Relaxed surfaces of HfSr2O4 (Pbam)

Miller indices refer to the conventional cell with roughly a = 6.0 Å, b = 10.2 Å, c = 3.4 Å. A slab's termination, or an adsorbate's site, needn't be the most stable one. Unless it was free, the lattice is the bulk crystal's, which may come from another functional.

A (111) slab (8 Hf, 32 O and 16 Sr atoms), relaxed in r2SCAN:
56
Lattice="6.914 0 0 1.6255 10.6598 0 0 0 25.7351" pbc="T T F"
O 7.258 2.28 7.771
Sr 1.39 7.538 7.88
Sr 4.899 1.78 8.162
O 5.963 7.163 8.276
O 7.334 9.604 8.405
O 3.185 3.354 8.608
O 3.097 0.166 8.664
Hf 1.227 3.576 8.929
Hf 5.47 9.016 8.945
Sr 4.231 5.522 8.954
Sr 0.732 0.191 9.15
O 1.664 5.589 9.208
O 3.409 8.263 9.322
O 6.143 4.113 9.778
O 5.641 1.273 10.492
O 1.34 2.671 10.727
Sr 6.799 6.413 10.771
O 5.651 8.814 10.91
Sr 3.256 1.192 11.049
O 4.355 6.272 11.322
Hf 3.603 8.193 11.445
Hf 6.25 2.97 11.485
O 3.013 10.159 11.521
Sr 2.522 4.746 11.871
O 1.748 7.517 12.124
Sr 7.508 9.997 12.057
O 4.37 3.174 12.407
O 7.023 4.636 12.468
O 3.966 0.379 13.267
O 6.619 1.841 13.329
O 3.952 8.157 13.611
Sr 5.107 5.678 13.678
Sr 1.552 0.269 13.864
O 2.688 5.516 14.214
Hf 4.739 2.045 14.251
Hf 2.097 7.481 14.29
O 8.259 9.402 14.413
Sr 0.819 3.823 14.686
O 6.964 6.86 14.825
O 2.735 2.344 15.008
Sr 5.815 9.261 14.965
O 5.348 3.741 15.243
O 4.846 0.902 15.957
O 2.291 7.411 16.413
O 4.037 10.085 16.527
Sr 3.343 4.824 16.585
Hf 2.848 1.439 16.806
Hf 7.145 6.658 16.791
Sr 8.384 10.152 16.781
O 0.89 1.661 17.127
O 0.978 4.849 17.071
O 5.28 6.07 17.33
O 6.652 8.511 17.459
Sr 6.09 3.234 17.573
Sr 4.311 8.137 17.855
O 3.731 2.735 17.964

A (101) slab (8 Hf, 32 O and 16 Sr atoms), relaxed in r2SCAN:
56
Lattice="6.914 0 0 0 10.2486 0 0 0 27.3456" pbc="T T F"
O 0.349 3.467 8.123
Sr 4.082 6.719 8.355
Sr 4.931 3.02 8.627
O 1.697 7.01 8.625
O 3.176 4.651 8.804
Hf 1.189 5.052 8.909
O 3.13 1.646 9.536
O 6.122 5.833 9.48
O 5.752 0.395 9.594
Sr 6.886 8.385 9.752
Sr 0.769 1.776 9.976
O 4.336 8.273 10.167
Hf 3.915 0.024 10.319
O 1.297 4.741 10.896
O 1.858 9.656 10.94
O 5.638 3.32 10.985
Sr 2.507 7.072 11.348
Sr 3.244 3.401 11.501
Hf 6.23 5.235 11.478
O 0.084 7.125 11.911
O 4.082 0.412 12.261
O 4.357 5.7 12.331
O 1.409 1.886 12.433
Sr 5.167 8.392 12.876
Sr 5.9 1.901 13.014
Hf 2 10.23 12.958
O 2.745 8.366 13.439
O 6.583 4.683 13.571
O 0.136 9.808 13.775
O 3.974 3.242 13.907
Sr 0.819 7.025 14.332
Hf 4.719 5.105 14.387
Sr 1.552 3.267 14.469
O 5.31 7.011 14.913
O 2.362 0.576 15.015
O 2.637 5.536 15.085
O 6.635 2.001 15.435
Sr 3.475 8.526 15.845
Hf 0.49 0.11 15.867
Sr 4.212 1.948 15.998
O 4.861 4.532 16.405
O 1.082 8.444 16.361
O 5.422 9.865 16.45
Hf 2.804 5.149 17.026
O 2.383 3.149 17.179
Sr 5.95 6.901 17.37
Sr 6.748 3.26 17.594
O 0.967 5.519 17.752
O 3.589 6.77 17.81
O 0.598 0.709 17.866
Hf 5.531 10.176 18.436
O 3.543 9.775 18.542
O 5.022 1.885 18.721
Sr 1.788 8.144 18.719
Sr 2.638 1.594 18.991
O 6.37 8.591 19.223

A (011) slab (8 Hf, 32 O and 16 Sr atoms), relaxed in r2SCAN:
56
Lattice="6.0469 0 0 0 10.783 0 0 0 27.7314" pbc="T T F"
O 2.32 3.286 7.627
Sr 2.55 8.698 7.693
O 3.568 6.62 8.509
O 4.422 9.847 8.463
O 1.339 0.033 8.576
Sr 3.402 1.247 8.741
Hf 3 4.746 8.705
Sr 0.504 2.558 9.197
O 0.877 8.062 9.239
O 4.434 3.898 9.729
Hf 5.997 9.85 9.681
O 1.674 4.783 10.146
Sr 5.632 6.294 10.242
O 5.274 0.882 10.431
O 2.272 2.093 10.838
Sr 2.62 7.576 10.876
O 4.776 8.756 11.321
Hf 3.044 3.785 11.71
O 1.325 9.715 11.668
Sr 3.454 0.201 11.993
O 3.842 5.645 11.993
O 0.824 6.91 12.419
Sr 0.425 1.542 12.486
Hf 0.037 8.758 12.908
O 4.355 2.873 12.958
O 1.756 3.785 13.257
Sr 5.667 5.088 13.607
O 5.268 10.495 13.653
O 2.245 0.989 14.078
Sr 2.644 6.396 14.124
O 4.78 7.699 14.474
Hf 3.061 2.726 14.824
O 1.332 8.611 14.773
Sr 3.449 9.942 15.246
O 3.847 4.574 15.313
Sr 0.43 0.5 15.738
O 0.819 5.839 15.739
Hf 0.02 7.7 16.021
O 4.349 1.769 16.063
O 1.753 2.728 16.41
Sr 5.643 3.908 16.855
O 5.296 9.391 16.893
O 2.251 10.602 17.3
Sr 2.608 5.19 17.49
O 4.698 6.702 17.585
O 1.41 7.586 18.002
Hf 2.974 1.634 18.05
O 3.9 3.422 18.492
Sr 3.527 8.926 18.534
Hf 6.024 6.739 19.026
Sr 0.379 10.237 18.99
O 4.362 0.668 19.155
O 0.545 4.864 19.223
O 1.398 1.637 19.268
Sr 5.573 2.787 20.038
O 5.344 8.198 20.104

A (001) slab (8 Hf, 32 O and 16 Sr atoms), relaxed in r2SCAN:
56
Lattice="6.0469 0 0 0 10.2486 0 0 0 28.8098" pbc="T T F"
O 5.41 1.775 7.62
O 0.637 8.474 7.62
Hf 0 0 8.151
Sr 0.424 3.391 9.215
Sr 5.623 6.858 9.215
Sr 3.55 1.936 9.262
Sr 2.497 8.312 9.262
O 1.397 0.475 9.443
O 4.65 9.773 9.443
O 4.461 4.582 9.574
O 1.586 5.666 9.574
O 2.228 3.2 10.936
Hf 3.023 5.124 10.875
O 3.819 7.049 10.936
O 5.278 1.874 10.975
O 0.769 8.374 10.975
Hf 0 0 11.287
O 1.306 0.471 12.749
Sr 3.422 1.874 12.707
Sr 0.403 3.314 12.666
O 4.319 4.642 12.747
O 1.728 5.607 12.747
Sr 5.644 6.935 12.666
Sr 2.625 8.375 12.707
O 4.741 9.777 12.749
Hf 3.023 5.124 14.257
O 5.248 1.898 14.406
O 2.225 3.226 14.404
O 3.822 7.022 14.404
O 0.799 8.35 14.406
Hf 0 0 14.553
O 1.296 0.482 16.062
Sr 3.427 1.81 16.144
Sr 0.398 3.251 16.102
O 4.329 4.653 16.061
O 1.718 5.596 16.061
Sr 5.649 6.998 16.102
Sr 2.62 8.438 16.144
O 4.751 9.766 16.062
Hf 3.023 5.124 17.523
O 2.255 3.25 17.835
O 3.792 6.999 17.835
Hf 0 0 17.934
O 5.251 1.925 17.874
O 0.796 8.324 17.874
O 1.438 0.542 19.236
O 4.609 9.706 19.236
O 4.421 4.649 19.367
O 1.626 5.6 19.367
Sr 0.526 3.188 19.547
Sr 5.52 7.061 19.547
Sr 3.447 1.734 19.594
Sr 2.599 8.515 19.594
Hf 3.023 5.124 20.659
O 2.387 3.349 21.19
O 3.66 6.899 21.19
